Relaxed surfaces of Ba5In5O12 (P-1)

Miller indices refer to the conventional cell with roughly a = 6.0 Å, b = 7.4 Å, c = 9.8 Å, alpha = 72.0°, beta = 72.9°, gamma = 88.6°. A slab's termination, or an adsorbate's site, needn't be the most stable one. Unless it was free, the lattice is the bulk crystal's, which may come from another functional.

A (101) slab with H added as an adsorbate (Ba20HIn20O48), relaxed in RPBE with the first 62 atoms held:
89
Lattice="7.3825 0 0 -1.4531 18.9356 0 0 0 27.1992" pbc="T T F"
In 3.968 18.76 6.304
Ba 2.408 9.34 6.98
O 0.943 11.466 7.118
O 5.193 1.903 7.211
O 3.421 5.885 7.492
O -0.897 15.3 7.643
Ba 3.029 3.324 7.762
Ba 6.048 12.856 7.801
In 6.681 3.104 8.006
In 2.279 12.758 7.997
O 3.446 17.615 8.201
O 0.249 4.931 8.256
O 0.512 8.048 8.295
O 3.842 11.283 8.262
O 0.94 1.857 8.398
O 3.238 14.513 8.395
In 1.817 6.46 8.66
In 4.974 16.223 8.712
Ba 1.133 16.271 8.836
Ba 5.479 6.733 8.852
O 3.243 8.554 9.298
O 5.321 3.629 9.656
O 0.919 12.986 9.719
O -1.335 17.873 9.813
Ba 5.073 0.691 10.023
Ba 0.656 10.158 10.023
In 1.317 0.722 10.173
In 4.282 10.189 10.173
O 2.384 5.556 10.567
O 5.349 15.024 10.567
O 2.856 2.271 10.68
O 5.821 11.739 10.68
O 5.706 8.737 10.993
O 1.288 18.205 10.993
In 3.915 4.162 11.133
In -0.503 13.63 11.133
Ba 0.28 4.05 11.226
Ba 3.245 13.518 11.226
O 7.168 1.452 11.491
O 2.75 10.92 11.491
O 5.477 5.752 11.789
O 1.06 15.22 11.789
Ba 3.108 7.433 12.35
In 6.799 7.433 12.35
In 2.382 16.901 12.35
Ba 6.073 16.901 12.35
O 0.739 9.115 12.91
O 3.703 18.583 12.91
O 3.466 3.947 13.208
O -0.952 13.415 13.208
Ba 2.971 1.349 13.473
Ba 5.936 10.817 13.473
In 6.719 1.237 13.566
In 2.301 10.705 13.566
O 0.51 6.13 13.706
O 3.475 15.597 13.706
O 0.395 3.128 14.019
O 3.36 12.596 14.019
O 3.832 9.311 14.133
O -0.586 18.778 14.133
In 1.934 4.677 14.526
In 4.899 14.145 14.526
Ba 1.193 14.315 14.526
Ba 5.581 4.747 14.61
O 3.109 6.55 14.963
O 5.333 1.77 15.077
O 0.969 11.195 15.138
O 5.995 15.754 15.384
Ba 0.721 8.021 15.721
Ba 3.723 17.639 15.832
In 4.397 8.11 15.864
In 0.007 17.883 16.026
O 2.332 3.591 16.321
O 5.918 9.788 16.26
O 3 0.496 16.444
O 1.328 16.29 16.377
O 5.876 6.702 16.455
O 5.308 13.029 16.465
In 3.966 2.322 16.687
In -0.499 11.567 16.718
Ba 3.093 11.653 16.823
Ba 0.233 2.08 16.906
O 5.785 18.436 17.209
O 2.881 8.911 17.293
O 5.462 3.517 17.509
O 0.853 12.824 17.652
Ba -0.557 15.009 17.693
H 3.076 8.515 18.159
In 5.138 5.561 18.339

A (101) slab with H added as an adsorbate (Ba20HIn20O48), relaxed in RPBE with the first 62 atoms held:
89
Lattice="7.3825 0 0 -1.4531 18.9356 0 0 0 27.1992" pbc="T T F"
In 3.968 18.76 6.304
Ba 2.408 9.34 6.98
O 0.943 11.466 7.118
O 5.193 1.903 7.211
O 3.421 5.885 7.492
O -0.897 15.3 7.643
Ba 3.029 3.324 7.762
Ba 6.048 12.856 7.801
In 6.681 3.104 8.006
In 2.279 12.758 7.997
O 3.446 17.615 8.201
O 0.249 4.931 8.256
O 0.512 8.048 8.295
O 3.842 11.283 8.262
O 0.94 1.857 8.398
O 3.238 14.513 8.395
In 1.817 6.46 8.66
In 4.974 16.223 8.712
Ba 1.133 16.271 8.836
Ba 5.479 6.733 8.852
O 3.243 8.554 9.298
O 5.321 3.629 9.656
O 0.919 12.986 9.719
O -1.335 17.873 9.813
Ba 5.073 0.691 10.023
Ba 0.656 10.158 10.023
In 1.317 0.722 10.173
In 4.282 10.189 10.173
O 2.384 5.556 10.567
O 5.349 15.024 10.567
O 2.856 2.271 10.68
O 5.821 11.739 10.68
O 5.706 8.737 10.993
O 1.288 18.205 10.993
In 3.915 4.162 11.133
In -0.503 13.63 11.133
Ba 0.28 4.05 11.226
Ba 3.245 13.518 11.226
O 7.168 1.452 11.491
O 2.75 10.92 11.491
O 5.477 5.752 11.789
O 1.06 15.22 11.789
Ba 3.108 7.433 12.35
In 6.799 7.433 12.35
In 2.382 16.901 12.35
Ba 6.073 16.901 12.35
O 0.739 9.115 12.91
O 3.703 18.583 12.91
O 3.466 3.947 13.208
O -0.952 13.415 13.208
Ba 2.971 1.349 13.473
Ba 5.936 10.817 13.473
In 6.719 1.237 13.566
In 2.301 10.705 13.566
O 0.51 6.13 13.706
O 3.475 15.597 13.706
O 0.395 3.128 14.019
O 3.36 12.596 14.019
O 3.832 9.311 14.133
O -0.586 18.778 14.133
In 1.934 4.677 14.526
In 4.899 14.145 14.526
Ba 1.198 14.299 14.53
Ba 5.67 4.734 14.603
O 0.874 11.354 15.036
O 5.329 1.779 15.068
O 2.974 6.497 15.197
O 5.976 15.795 15.365
Ba 3.741 17.628 15.805
H 3.5 6.159 15.948
Ba 0.719 8.209 15.885
In 0.02 17.916 16.015
In 4.371 8.527 16.132
O 2.922 0.615 16.444
O 2.36 3.689 16.355
O 5.574 6.801 16.43
O 6.04 9.876 16.38
O 1.349 16.349 16.365
O 5.26 13.114 16.489
In 3.989 2.382 16.678
In -0.51 11.735 16.687
Ba 0.28 2.073 16.934
Ba 2.995 11.74 16.955
O 2.71 9.241 17.104
O 5.793 18.432 17.216
O 5.51 3.594 17.432
O 0.805 12.985 17.65
Ba -0.607 15.132 17.696
In 5.318 5.622 18.405
